Relaxed structures from a DFT study of interstitial H in amorphous In-Ga oxide (In:Ga = 3:1)

They can include metastable forms and reference structures, such as a clean host or a free molecule. Learned potentials proposed many of the starting structures, and made any amorphous part.

A periodic cell (Ga18HIn54O108, charge +1), relaxed in r2SCAN:
181
Lattice="13.272 0 0 0 13.272 0 0 0 13.272" pbc="T T T"
O 8.031 12.884 0.029
O 8.71 7.387 0.084
O 5.877 2.362 0.219
O 8.542 4.804 0.291
O 5.24 12.905 0.255
O 3.267 2.307 0.447
O 3.68 5.183 0.387
O 8.916 9.929 0.423
O 11.461 2.694 0.509
O 1.103 6.932 0.498
In 12.209 0.507 0.829
O 5.912 7.255 0.818
O 3.618 10.389 0.757
H 7.242 10.111 0.978
Ga 12.759 10.68 0.955
In 9.559 11.809 1.036
In 12.739 4.194 1.208
Ga 7.427 6.13 1.152
O 11.3 5.786 1.298
O 6.355 10.374 1.303
In 6.877 0.724 1.368
In 12.565 7.558 1.359
In 9.649 2.714 1.515
In 4.723 3.71 1.516
O 1.505 3.985 1.63
Ga 9.157 8.572 1.688
In 4.195 12.05 1.948
O 6.47 4.715 2.043
In 4.935 8.876 1.97
O 11.4 11.371 1.994
In 2.026 1.872 2.055
In 2.307 5.979 2.085
O 0.132 9.44 2.158
O 10.888 8.393 2.302
O 0.279 0.76 2.433
O 10.663 1 2.449
O 8.519 6.858 2.589
O 3.169 7.903 2.62
O 7.997 1.923 2.663
Ga 10.13 5.867 2.724
O 8.369 12.296 2.693
O 9.384 4.219 2.96
O 5.73 13.243 2.963
O 2.912 0.081 3.056
O 3.728 2.757 3.089
O 12.236 3.71 3.132
O 0.476 6.658 3.139
O 8.265 9.351 3.184
In 6.929 11.002 3.422
O 3.817 5.342 3.485
O 4.837 10.646 3.459
In 7.469 3.756 3.634
O 5.915 7.944 3.692
In 1.518 8.68 3.734
In 11.627 10.069 3.656
In 12.138 1.796 3.831
O 2.036 10.748 3.908
In 9.132 0.402 4.024
In 1.067 12.672 4.045
In 4.712 1.27 4.25
Ga 7.699 7.864 4.21
O 10.827 6.133 4.441
In 12.884 5.126 4.454
Ga 3.492 3.931 4.697
In 4.413 6.955 4.705
O 5.903 3.1 4.821
O 12.53 11.769 4.756
O 0.465 1.156 5.007
O 1.576 4.334 4.968
O 13.118 9.092 5.058
O 10.417 9.296 5.14
In 3.636 11.308 5.136
O 10.757 1.051 5.179
O 7.864 6.111 5.181
O 7.747 1.032 5.444
O 2.593 7.72 5.486
O 9.725 11.955 5.471
O 3.282 2.283 5.628
Ga 9.545 5.358 5.607
O 7.111 11.052 5.615
O 9.042 3.618 5.674
O 4.655 13.063 5.789
O 7.978 8.655 5.936
O 12.213 3.544 5.95
In 11.522 7.781 5.962
Ga 9.059 10.28 6.006
Ga 11.355 12.624 6.096
O 3.889 5.146 6.215
O 13.054 6.342 6.237
Ga 0.281 10.533 6.199
O 1.656 11.881 6.213
In 1.01 2.638 6.272
In 1.868 5.849 6.494
O 5.478 7.412 6.535
In 6.702 12.922 6.473
In 7.251 2.816 6.586
O 4.284 10.077 6.602
In 10.467 2.345 6.847
In 6.242 9.391 6.848
Ga 6.995 6.403 6.853
O 10.35 6.135 7.076
O 12.235 11.304 7.29
In 3.879 1.348 7.445
O 6.533 4.655 7.405
In 3 8.726 7.445
O 11.569 0.621 7.513
O 5.961 1.494 7.656
In 12.24 4.926 7.694
O 1.112 9.644 7.703
O 1.016 4.214 7.783
Ga 4.722 4.645 7.843
O 1.71 1.408 7.893
O 9.372 10.376 7.893
O 11.41 8.535 7.954
O 8.674 2.221 8.142
In 1.491 12.592 8.136
O 1.94 6.998 8.202
O 7.758 7.059 8.386
O 3.819 3.204 8.47
O 11.062 3.484 8.506
Ga 11.198 10.366 8.528
O 7.054 12.515 8.477
O 3.526 12.792 8.554
In 0.15 8.104 8.842
O 6.066 10.049 8.811
In 9.841 7.138 8.925
O 4.846 5.815 9.266
O 12.182 6.355 9.283
In 5.16 11.91 9.322
In 7.17 1.306 9.447
In 1.9 3.12 9.376
O 3.755 8.568 9.403
In 11.767 0.423 9.517
In 8.676 11.554 9.494
O 10.797 11.79 9.746
In 9.558 3.538 9.885
In 3.036 6.629 10.015
O 0.435 12.541 9.977
In 6.814 6.043 10.068
O 12.389 9.602 10.074
O 0.08 1.969 10.166
Ga 5.299 9.09 10.214
O 7.548 3.157 10.442
O 8.938 5.709 10.393
O 9.815 8.528 10.615
O 8.351 0.04 10.664
O 5.626 0.303 10.737
O 1.966 4.875 10.659
O 1.036 7.5 10.746
O 10.584 1.617 10.805
O 6.467 7.95 11.04
O 2.8 2.232 11.129
In 13.08 5.788 11.098
O 7.699 10.655 11.095
O 4.877 10.741 11.194
O 11.059 4.426 11.269
In 1.345 0.677 11.416
Ga 11.448 8.669 11.433
In 0.061 10.985 11.356
O 1.93 10.13 11.715
In 12.161 2.728 11.767
O 6.098 5.252 11.948
O 3.746 7.433 11.918
In 8.165 8.846 11.931
Ga 9.377 0.684 12.044
In 6.587 12.086 12.063
O 2.936 12.818 12.054
O 11.724 7.046 12.241
In 4.356 1.16 12.265
Ga 3.392 11.072 12.329
In 9.958 5.837 12.395
In 7.264 3.536 12.455
O 0.195 4.342 12.513
In 1.926 8.257 12.491
In 2.248 3.838 12.591
Ga 4.925 6.375 12.807
O 12.315 9.603 12.772
O 10.681 12.967 12.93
O 0.381 1.588 12.963
O 8.737 2.128 13
O 0.135 12.055 13.209

A periodic cell (Ga18HIn54O108, charge +1), relaxed in HSE06:
181
Lattice="13.272 0 0 0 13.272 0 0 0 13.272" pbc="T T T"
O 8.71 7.412 0.07
O 8.018 12.886 0.05
O 5.864 2.372 0.187
O 8.516 4.841 0.242
O 5.241 12.905 0.219
O 3.248 2.296 0.444
O 3.673 5.165 0.393
O 8.901 9.937 0.436
O 11.472 2.681 0.512
O 1.093 6.947 0.531
In 12.222 0.478 0.82
O 5.892 7.239 0.825
O 3.65 10.434 0.774
H 7.229 10.093 1.002
Ga 12.723 10.637 0.958
Ga 7.419 6.131 1.142
In 9.538 11.808 1.058
In 12.732 4.181 1.205
In 6.858 0.746 1.338
O 11.34 5.79 1.334
O 6.358 10.342 1.363
In 9.673 2.648 1.513
In 4.716 3.691 1.492
In 12.593 7.54 1.469
O 1.496 3.987 1.617
Ga 9.168 8.558 1.679
O 6.463 4.688 2.019
In 4.926 8.877 1.989
O 11.375 11.335 1.999
In 4.225 12.076 1.955
In 2.033 1.877 2.072
In 2.303 5.984 2.096
O 0.131 9.446 2.195
O 10.895 8.411 2.302
O 0.29 0.759 2.415
O 10.68 0.97 2.457
O 8.014 1.884 2.641
O 8.524 6.832 2.571
O 3.153 7.925 2.615
Ga 10.121 5.83 2.717
O 8.37 12.264 2.731
O 5.7 0.052 2.919
O 9.378 4.179 2.91
O 2.903 0.082 3.052
O 3.722 2.787 3.085
O 12.268 3.685 3.138
O 0.493 6.651 3.175
O 8.274 9.313 3.188
In 6.952 10.955 3.444
O 3.786 5.373 3.511
O 4.856 10.688 3.475
In 7.476 3.71 3.577
O 5.902 7.945 3.706
In 11.632 10.074 3.678
In 12.148 1.772 3.818
In 1.532 8.699 3.761
In 9.143 0.376 4.035
O 2.041 10.759 3.962
In 1.075 12.677 4.051
In 4.711 1.301 4.247
Ga 7.692 7.854 4.217
O 10.824 6.105 4.431
In 12.87 5.109 4.462
Ga 3.454 3.954 4.698
In 4.407 6.963 4.729
O 5.957 3.075 4.798
O 12.542 11.783 4.756
O 0.499 1.181 4.977
O 1.56 4.334 4.99
O 13.125 9.104 5.073
In 3.653 11.328 5.146
O 10.771 1.046 5.175
O 7.884 6.142 5.198
O 10.434 9.286 5.16
O 7.786 1.021 5.462
O 2.59 7.716 5.498
O 9.737 11.939 5.473
O 3.31 2.303 5.623
Ga 9.549 5.37 5.618
O 7.096 11.072 5.623
O 9.062 3.631 5.681
O 4.667 13.082 5.772
O 7.959 8.69 5.93
O 12.222 3.54 5.967
In 11.536 7.784 5.985
Ga 9.071 10.273 6.023
Ga 11.358 12.617 6.1
O 3.871 5.153 6.224
O 13.044 6.332 6.231
Ga 0.288 10.537 6.222
In 0.994 2.644 6.278
O 1.647 11.886 6.255
In 1.856 5.855 6.503
O 5.489 7.418 6.529
In 6.704 12.939 6.471
In 7.272 2.819 6.567
O 4.262 10.044 6.57
In 10.469 2.34 6.84
In 6.225 9.405 6.833
Ga 6.99 6.402 6.855
O 10.354 6.158 7.079
O 12.212 11.284 7.28
In 3.897 1.383 7.438
O 6.524 4.651 7.368
O 11.564 0.618 7.514
In 2.985 8.727 7.458
O 5.973 1.51 7.644
In 12.241 4.921 7.696
O 1.098 9.611 7.709
O 1.012 4.213 7.787
Ga 4.727 4.653 7.839
O 1.729 1.431 7.883
O 9.37 10.378 7.906
O 11.404 8.525 7.981
O 8.674 2.22 8.132
In 1.524 12.634 8.149
O 1.945 6.994 8.21
O 7.751 7.059 8.382
O 3.822 3.218 8.475
O 11.033 3.502 8.483
Ga 11.196 10.362 8.537
O 7.061 12.534 8.475
O 3.554 12.821 8.527
O 6.028 10.082 8.782
In 9.819 7.154 8.918
In 0.148 8.093 8.859
O 4.857 5.82 9.259
O 12.217 6.332 9.276
In 5.168 11.944 9.324
In 7.183 1.315 9.432
In 1.906 3.137 9.376
O 3.763 8.557 9.402
In 11.774 0.412 9.509
In 8.678 11.571 9.489
O 10.787 11.801 9.73
In 9.56 3.536 9.877
In 3.046 6.623 10.011
O 0.45 12.525 9.972
O 0.077 1.967 10.147
In 6.804 6.095 10.079
O 12.397 9.609 10.085
Ga 5.297 9.126 10.199
O 8.928 5.723 10.367
O 7.579 3.134 10.453
O 9.816 8.535 10.616
O 8.334 0.044 10.682
O 5.622 0.33 10.722
O 1.979 4.874 10.667
O 10.596 1.587 10.801
O 1.03 7.486 10.751
O 6.476 7.998 11.026
O 2.787 2.237 11.131
In 13.077 5.778 11.097
O 7.694 10.675 11.08
O 4.871 10.768 11.174
O 11.019 4.388 11.274
In 1.34 0.686 11.388
Ga 11.455 8.654 11.43
In 0.097 10.963 11.368
In 12.151 2.715 11.759
O 1.948 10.112 11.761
O 6.09 5.26 11.929
O 3.722 7.398 11.924
In 8.175 8.879 11.93
Ga 9.381 0.692 12.048
In 6.614 12.139 12.024
O 2.92 12.817 12.024
O 11.69 7.006 12.18
In 4.335 1.152 12.256
In 9.926 5.849 12.345
Ga 3.408 11.084 12.341
In 7.264 3.544 12.444
O 0.187 4.327 12.499
In 1.91 8.227 12.487
In 2.239 3.837 12.594
Ga 4.912 6.358 12.814
O 12.344 9.56 12.767
O 0.336 1.547 12.915
O 8.733 2.133 13.002
O 10.653 12.974 12.968
O 0.098 12.013 13.215

A periodic cell (Ga18HIn54O108, charge +1), relaxed in r2SCAN:
181
Lattice="13.272 0 0 0 13.272 0 0 0 13.272" pbc="T T T"
O 8.731 7.395 0.083
O 5.896 2.373 0.243
O 8.554 4.816 0.295
O 3.296 2.315 0.44
O 3.706 5.188 0.384
O 8.913 9.924 0.421
O 5.199 12.947 0.355
O 11.481 2.705 0.517
O 1.08 6.787 0.464
O 5.933 7.263 0.807
O 3.622 10.403 0.774
In 12.247 0.512 0.855
H 7.298 10.092 0.945
Ga 12.736 10.649 0.941
O 6.357 10.378 1.01
In 9.595 11.795 0.971
In 12.763 4.204 1.21
Ga 7.446 6.143 1.165
In 6.916 0.728 1.347
O 11.295 5.794 1.309
In 12.572 7.528 1.397
In 9.676 2.706 1.526
In 4.746 3.725 1.519
O 1.522 3.983 1.648
Ga 9.204 8.589 1.693
O 0.399 9.321 1.769
In 4.954 8.891 1.931
In 2.046 1.894 2.039
O 11.434 11.394 2.03
In 4.16 12.06 1.982
O 6.492 4.733 2.069
In 2.319 5.977 2.077
O 10.944 8.529 2.311
O 0.307 0.802 2.472
O 10.698 1.019 2.476
O 8.56 6.892 2.592
O 3.181 7.908 2.605
O 8.406 12.302 2.636
O 8.015 1.909 2.683
Ga 10.13 5.842 2.737
O 9.384 4.206 2.959
O 5.793 13.207 2.999
O 2.941 0.112 3.093
O 3.76 2.759 3.091
O 12.232 3.721 3.128
O 0.478 6.667 3.145
O 8.202 9.388 3.142
O 4.892 10.624 3.417
In 6.944 11.094 3.45
O 3.816 5.34 3.484
In 1.48 8.717 3.646
In 7.481 3.746 3.65
O 5.912 7.928 3.652
In 11.357 10.278 3.806
O 2.06 10.775 3.847
In 12.148 1.821 3.876
In 9.146 0.409 3.996
In 1.09 12.704 4.051
In 4.729 1.259 4.249
Ga 7.684 7.89 4.203
O 10.838 6.118 4.442
In 12.889 5.12 4.458
Ga 3.488 3.927 4.694
In 4.388 6.986 4.675
O 5.939 3.05 4.839
O 12.575 11.815 4.771
O 1.575 4.319 4.964
O 13.051 9.159 4.953
O 0.439 1.132 5.074
O 10.291 9.156 5.149
In 3.64 11.297 5.122
O 10.752 1.027 5.2
O 7.871 6.128 5.173
O 9.893 11.781 5.234
O 7.837 0.977 5.519
O 2.558 7.725 5.457
O 3.292 2.274 5.63
Ga 9.542 5.362 5.611
O 7.16 11.082 5.636
O 9.032 3.619 5.657
O 4.664 13.045 5.785
O 12.21 3.524 5.946
In 11.556 7.773 5.938
O 7.905 8.659 5.949
Ga 9.026 10.261 6.027
Ga 11.374 12.632 6.097
O 3.883 5.139 6.208
O 13.062 6.334 6.235
Ga 0.286 10.531 6.171
O 1.689 11.855 6.216
In 1.034 2.633 6.288
In 1.874 5.846 6.485
O 5.449 7.408 6.526
In 6.687 12.928 6.528
In 7.258 2.809 6.605
O 4.271 10.041 6.558
Ga 6.978 6.412 6.837
In 10.443 2.34 6.86
In 6.21 9.39 6.892
O 10.365 6.104 7.081
O 12.234 11.291 7.266
O 6.523 4.661 7.394
In 2.985 8.702 7.424
In 3.892 1.341 7.458
O 11.455 0.578 7.555
O 5.973 1.482 7.683
In 12.247 4.912 7.702
O 1.088 9.601 7.652
O 1.023 4.202 7.783
Ga 4.715 4.656 7.842
O 1.732 1.386 7.903
O 11.391 8.529 7.928
O 9.395 10.477 7.878
O 8.668 2.271 8.157
O 1.933 6.978 8.202
In 1.546 12.567 8.155
O 7.754 7.052 8.375
O 3.826 3.204 8.465
O 11.088 3.46 8.522
Ga 11.22 10.356 8.525
O 7.061 12.494 8.515
O 3.579 12.775 8.577
In 0.149 8.084 8.849
O 6.014 10.042 8.848
In 9.844 7.115 8.91
O 4.836 5.827 9.266
O 12.182 6.348 9.29
In 1.913 3.113 9.386
O 3.707 8.568 9.399
In 5.206 11.931 9.449
In 7.189 1.287 9.486
In 11.748 0.434 9.55
In 8.701 11.562 9.559
O 10.875 11.738 9.815
In 9.578 3.539 9.9
In 3.018 6.633 10.035
O 0.447 12.551 9.974
In 6.814 6.032 10.057
O 12.402 9.554 10.054
O 0.104 1.969 10.18
Ga 5.243 9.062 10.235
O 8.943 5.697 10.391
O 8.556 0.118 10.53
O 7.567 3.146 10.472
O 9.777 8.516 10.576
O 1.986 4.862 10.663
O 10.624 1.672 10.85
O 1.047 7.487 10.767
O 5.724 0.235 10.851
O 6.441 7.934 11.043
O 2.832 2.214 11.127
In 13.069 5.81 11.134
O 7.661 10.66 11.123
O 11.094 4.47 11.291
O 4.797 10.678 11.258
In 1.361 0.676 11.433
Ga 11.392 8.707 11.419
In 13.173 11.055 11.353
In 12.196 2.746 11.783
O 1.767 10.12 11.809
O 6.099 5.252 11.941
O 3.73 7.468 11.945
In 8.15 8.829 11.919
Ga 9.361 0.693 12.049
O 2.952 12.804 12.044
In 4.394 1.145 12.265
O 11.741 7.122 12.281
Ga 3.262 11.038 12.348
In 9.971 5.861 12.403
In 6.441 11.766 12.378
In 7.274 3.547 12.471
O 0.22 4.336 12.515
In 2.278 3.841 12.584
In 1.879 8.234 12.564
O 11.94 9.897 12.689
Ga 4.935 6.394 12.793
O 10.692 13.02 12.946
O 0.424 1.603 12.994
O 8.709 2.101 13.051
O 0.13 12.081 13.25
O 8.009 12.847 13.233

A periodic cell (Ga18HIn54O108, charge +1), relaxed in HSE06:
181
Lattice="13.272 0 0 0 13.272 0 0 0 13.272" pbc="T T T"
O 7.981 12.858 0.004
O 8.695 7.415 0.069
O 5.872 2.376 0.21
O 8.52 4.845 0.247
O 5.183 12.938 0.328
O 3.26 2.296 0.446
O 3.677 5.168 0.389
O 8.983 9.938 0.394
O 11.482 2.701 0.52
O 1.081 6.953 0.544
In 12.23 0.502 0.838
O 5.887 7.232 0.816
O 3.615 10.451 0.8
H 7.277 10.057 0.922
O 6.335 10.309 0.892
Ga 12.71 10.656 0.953
In 9.545 11.818 1.031
Ga 7.419 6.138 1.15
In 12.745 4.2 1.212
In 6.878 0.754 1.338
O 11.345 5.806 1.342
In 9.684 2.668 1.524
In 4.724 3.703 1.497
In 12.591 7.552 1.496
O 1.506 3.998 1.635
Ga 9.174 8.577 1.658
In 4.947 8.903 1.935
O 6.473 4.698 2.033
O 11.375 11.361 2.009
In 4.168 12.099 1.995
In 2.04 1.9 2.074
In 2.312 5.997 2.095
O 0.127 9.464 2.19
O 10.884 8.422 2.324
O 0.304 0.774 2.436
O 10.691 0.998 2.476
O 8.528 6.866 2.576
O 3.165 7.941 2.604
O 8.021 1.895 2.658
Ga 10.124 5.857 2.72
O 8.378 12.29 2.702
O 9.378 4.207 2.909
O 5.747 0.015 2.967
O 2.913 0.116 3.092
O 3.747 2.786 3.092
O 12.269 3.694 3.139
O 8.149 9.36 3.083
O 0.498 6.662 3.183
O 4.927 10.659 3.394
O 3.787 5.375 3.51
In 6.963 11.064 3.511
In 7.486 3.725 3.598
O 5.888 7.936 3.659
In 1.546 8.719 3.749
In 11.637 10.1 3.684
In 12.157 1.789 3.845
O 2.101 10.788 3.915
In 9.147 0.402 4.034
In 1.087 12.688 4.073
Ga 7.667 7.884 4.184
In 4.742 1.305 4.26
O 10.831 6.116 4.432
In 12.879 5.11 4.462
Ga 3.468 3.952 4.699
In 4.404 6.983 4.709
O 5.967 3.078 4.815
O 12.556 11.79 4.768
O 0.49 1.171 5.013
O 1.568 4.325 4.987
O 13.138 9.12 5.065
O 10.424 9.282 5.141
In 3.679 11.325 5.143
O 10.773 1.047 5.19
O 7.885 6.158 5.185
O 9.746 11.931 5.442
O 7.787 1.011 5.478
O 2.584 7.716 5.487
O 3.327 2.301 5.634
Ga 9.545 5.374 5.607
O 9.054 3.634 5.664
O 7.086 11.097 5.653
O 4.677 13.071 5.775
O 7.953 8.725 5.889
O 12.227 3.532 5.961
In 11.537 7.783 5.967
Ga 9.087 10.282 6.039
Ga 11.353 12.62 6.108
O 3.876 5.154 6.222
O 13.048 6.332 6.228
Ga 0.283 10.539 6.239
In 1.019 2.64 6.288
O 1.668 11.865 6.263
In 1.861 5.851 6.492
O 5.502 7.421 6.509
O 4.27 9.994 6.514
In 6.705 12.951 6.525
In 7.278 2.817 6.586
Ga 6.99 6.394 6.841
In 10.463 2.34 6.853
In 6.234 9.403 6.864
O 10.357 6.148 7.068
O 12.196 11.278 7.277
O 6.526 4.651 7.372
In 2.977 8.723 7.449
O 11.518 0.601 7.542
In 3.911 1.368 7.454
O 5.985 1.504 7.676
In 12.247 4.914 7.685
O 1.095 9.61 7.718
O 1.02 4.203 7.786
Ga 4.726 4.648 7.834
O 1.751 1.407 7.888
O 9.37 10.409 7.921
O 11.397 8.523 7.96
O 8.676 2.245 8.137
O 1.933 6.985 8.197
In 1.576 12.607 8.174
O 7.757 7.058 8.366
O 3.828 3.211 8.474
O 11.051 3.497 8.49
Ga 11.197 10.351 8.545
O 7.067 12.514 8.508
O 3.605 12.798 8.556
O 5.979 10.073 8.807
In 9.83 7.133 8.91
In 0.141 8.077 8.852
O 4.855 5.822 9.249
O 12.194 6.329 9.264
In 1.915 3.118 9.38
O 3.724 8.541 9.399
In 5.218 11.96 9.447
In 11.758 0.407 9.535
In 7.197 1.292 9.476
In 8.694 11.58 9.548
O 10.841 11.756 9.788
In 9.579 3.517 9.887
In 3.031 6.597 9.999
O 0.461 12.528 9.975
In 6.808 6.077 10.063
O 12.396 9.569 10.08
O 0.106 1.969 10.16
Ga 5.255 9.089 10.206
O 8.931 5.71 10.363
O 7.595 3.127 10.472
O 8.52 0.114 10.557
O 9.799 8.526 10.597
O 1.991 4.849 10.662
O 1.019 7.445 10.739
O 5.707 0.258 10.836
O 10.641 1.627 10.836
O 6.461 7.974 11.014
O 2.817 2.217 11.133
In 13.035 5.765 11.095
O 7.66 10.677 11.106
O 4.813 10.699 11.239
O 11.052 4.414 11.278
In 1.352 0.684 11.405
Ga 11.426 8.659 11.432
In 0.021 10.982 11.356
In 12.184 2.727 11.774
O 1.866 10.097 11.78
O 6.089 5.25 11.92
O 3.716 7.395 11.911
In 8.161 8.862 11.911
O 2.929 12.805 12.023
Ga 9.362 0.693 12.051
O 11.678 7.02 12.188
In 4.37 1.135 12.257
In 9.92 5.853 12.343
Ga 3.312 11.06 12.364
In 6.456 11.773 12.373
In 7.267 3.542 12.455
O 0.21 4.341 12.511
In 1.888 8.197 12.465
In 2.258 3.827 12.585
Ga 4.914 6.355 12.797
O 12.27 9.612 12.759
O 0.364 1.562 12.94
O 8.715 2.112 13.04
O 10.652 13.01 12.985
O 0.09 12.034 13.213

A periodic cell (Ga18HIn54O108, charge -1), relaxed in r2SCAN:
181
Lattice="13.272 0 0 0 13.272 0 0 0 13.272" pbc="T T T"
O 8.691 7.313 0.043
O 5.885 2.39 0.21
O 0.124 12.08 0.232
O 8.603 4.75 0.285
O 9.069 9.851 0.328
O 5.16 12.932 0.253
O 3.32 2.306 0.436
O 3.724 5.203 0.362
O 1.164 6.83 0.407
O 11.459 2.684 0.459
O 3.536 10.473 0.702
In 12.255 0.562 0.838
O 5.921 7.279 0.802
Ga 12.687 10.62 1.037
In 9.555 11.743 0.964
Ga 7.432 6.125 1.105
In 12.802 4.107 1.213
O 11.326 5.651 1.204
In 6.992 0.805 1.271
In 12.58 7.436 1.264
O 6.289 10.407 1.271
In 4.732 3.713 1.495
In 9.702 2.844 1.554
O 1.563 3.988 1.66
Ga 9.117 8.592 1.663
O 0.298 9.233 1.8
In 4.931 8.917 1.932
In 2.037 1.862 1.987
O 6.485 4.721 1.995
In 2.335 6 2.048
In 4.202 12.071 1.954
O 11.277 11.16 2.107
O 10.789 8.011 2.252
O 0.288 0.819 2.511
O 10.715 1.09 2.509
O 8.416 6.917 2.561
O 3.156 7.95 2.571
O 8.413 12.36 2.617
O 8.051 2.006 2.697
Ga 10.198 6.114 2.674
O 5.815 0.026 2.877
O 9.421 4.415 2.943
O 2.943 0.11 3.065
O 3.752 2.774 3.078
O 12.263 3.676 3.138
O 0.484 6.638 3.102
O 8.297 9.419 3.188
In 6.933 11.065 3.308
O 3.843 5.374 3.448
O 4.838 10.696 3.48
In 7.523 3.873 3.622
In 1.421 8.716 3.632
O 5.887 7.989 3.666
O 1.997 10.764 3.847
In 12.179 1.806 3.947
In 9.155 0.487 3.962
In 11.282 10.398 4.002
Ga 7.672 7.88 4.149
In 1.101 12.716 4.058
In 4.776 1.297 4.192
In 12.911 5.108 4.435
O 10.903 6.137 4.438
Ga 3.498 3.957 4.649
In 4.395 7.001 4.682
O 5.989 3.099 4.789
O 12.569 11.894 4.846
O 1.602 4.336 4.947
O 12.984 9.204 4.941
O 0.498 1.142 5.119
O 7.908 6.095 5.126
O 10.231 9.071 5.149
In 3.608 11.335 5.114
O 9.883 11.718 5.223
O 10.777 0.991 5.256
O 2.552 7.733 5.42
O 7.872 0.969 5.514
Ga 9.602 5.333 5.545
O 3.34 2.323 5.62
O 9.108 3.587 5.616
O 7.147 11.051 5.599
O 4.707 13.083 5.689
In 11.578 7.756 5.933
O 7.825 8.575 5.933
O 12.257 3.49 5.962
Ga 8.946 10.193 5.987
O 3.918 5.192 6.154
O 13.088 6.324 6.22
Ga 0.268 10.579 6.192
O 1.705 11.875 6.207
Ga 11.283 12.607 6.192
In 1.123 2.64 6.308
In 7.304 2.854 6.55
In 1.896 5.872 6.469
In 6.682 12.923 6.487
O 5.445 7.425 6.552
O 4.244 10.079 6.567
Ga 7.063 6.517 6.794
In 10.475 2.33 6.903
In 6.173 9.432 6.88
O 10.383 6.053 7.066
O 6.594 4.738 7.335
O 12.104 11.196 7.253
In 3.997 1.441 7.437
In 2.975 8.716 7.393
O 1.028 9.462 7.507
O 6.062 1.533 7.617
O 11.144 0.455 7.707
O 1.1 4.244 7.744
In 12.302 4.899 7.702
Ga 4.795 4.771 7.78
O 9.274 10.349 7.82
O 1.853 1.407 7.941
O 11.362 8.457 7.953
O 8.691 2.366 8.158
O 2.001 6.984 8.206
In 1.77 12.596 8.183
O 3.923 3.313 8.418
O 7.799 7.091 8.378
O 3.835 12.828 8.388
O 11.129 3.471 8.536
Ga 11.113 10.246 8.509
O 7.1 12.558 8.49
In 9.877 7.077 8.905
In 0.176 8.107 8.873
O 6.13 10.13 8.858
O 4.893 5.889 9.25
O 12.281 6.335 9.288
In 7.292 1.313 9.443
In 2.057 3.275 9.39
O 3.773 8.646 9.359
H 1.318 11.459 9.365
In 8.492 11.363 9.522
In 5.276 12.048 9.555
In 11.093 0.174 9.73
In 9.62 3.605 9.912
O 10.59 11.407 9.868
In 6.85 6.068 10.048
In 3.089 6.726 10.038
O 12.455 9.59 10.065
O 0.337 2.403 10.23
Ga 5.3 9.14 10.215
O 8.798 0.084 10.409
O 8.967 5.702 10.389
O 7.639 3.137 10.504
O 9.813 8.482 10.579
O 12.984 12.992 10.583
O 5.782 0.461 10.731
O 2.085 4.983 10.707
O 1.109 7.561 10.768
O 10.555 1.799 10.963
O 6.459 7.962 11.012
O 2.959 2.322 11.123
In 13.167 5.856 11.15
O 7.559 10.612 11.206
In 1.317 0.869 11.35
O 11.16 4.55 11.27
O 4.793 10.73 11.266
Ga 11.426 8.771 11.413
In 13.145 11.173 11.447
In 12.239 2.804 11.728
O 1.727 10.21 11.798
O 2.914 12.889 11.798
O 3.78 7.552 11.946
In 8.193 8.784 11.916
O 6.145 5.295 11.951
Ga 9.282 0.668 12.112
In 4.431 1.171 12.197
O 11.801 7.184 12.293
Ga 3.212 11.166 12.296
In 7.28 3.547 12.469
O 0.261 4.388 12.543
In 10.055 5.849 12.46
In 2.304 3.856 12.581
In 1.933 8.338 12.567
O 11.954 9.943 12.71
In 6.407 11.432 12.721
Ga 4.939 6.419 12.785
O 10.658 13.015 12.988
O 0.506 1.677 13.078
O 8.601 2.002 13.195
O 7.969 12.766 13.173
